Tetragonal Mg5SeTe4 from first principles

This crystal was derived from Mg5STe4 (I-4m2; itself a constructed crystal) by replacing S by Se.

How was it computed?
Our DFT code relaxed the cell in r2SCAN, with our DFT code's soft PAW datasets, plane waves to 500 eV, Gaussian smearing of 0.02 eV. That geometry also served for the hybrid HSE06 (our DFT code). A copy was also relaxed with PBEsol (our DFT code).

Computing times, on virtual CPUs of a shared AMD EPYC server
Method | k-points | One run
r2SCAN (our DFT code) | 5×5×5 | 94 s on 1 CPU
PBEsol (our DFT code) | 5×5×5 | 42 s on 1 CPU
r2SCAN+D3(BJ) (our DFT code) | 5×5×5 | 44 s on 1 CPU
TASK (VASP) | 5×5×5 | not given
HSE06 (our DFT code) | 3×3×3 | 47 s on 2 CPUs
r2SCAN50 (our DFT code) | 3×3×3 | 2.2 min on 2 CPUs
One run is the wall time to compute the 10-atom cell from scratch, at fixed geometry with those k-points, plus any analysis of its bands, orbitals and charges, which differs between methods.

Spin-orbit coupling is left out of the properties listed below, though the crystal holds Te.

Where are the atoms?
Tetragonal, I-4m2 (No. 119), with a = 4.510 Å, c = 31.616 Å
Mg 2a (0, 0, 0), 4e (0, 0, 0.2075), 4e (0, 0, 0.3960)
Se 2c (0, 1/2, 1/4)
Te 4f (0, 1/2, 0.0520), 4f (1/2, 0, 0.1559)

What does the calculation predict?
Band gap (eV): r2SCAN gives 2.85, HSE06 gives 3.08, PBEsol gives 2.16
Formation energy (eV/atom): r2SCAN gives −1.130, PBEsol gives −0.893
Volume per atom (Å³): r2SCAN gives 32.16, PBEsol gives 31.80
Mean static permittivity: r2SCAN gives 7.2, PBEsol gives 7.9
Bulk modulus (GPa): PBEsol gives 38
Harmonic-mean electron mass (m_e): r2SCAN gives 0.241, PBEsol gives 0.187

In r2SCAN the gap is direct; the valence edge is mainly Te p. r2SCAN50 typically makes a semiconductor's gap 2.2 eV too wide. The hybrid r2SCAN50 in our DFT code disagrees on the band gap, giving 5.36 eV. TASK in the program VASP disagrees on the harmonic-mean electron mass, giving 0.428 m_e. Local-orbital PBEsol in the program CP2K has no result, as its relaxation didn't settle in 14 steps.

What is known of its stability?
At 0 K, r2SCAN finds no imaginary vibration at the zone centre.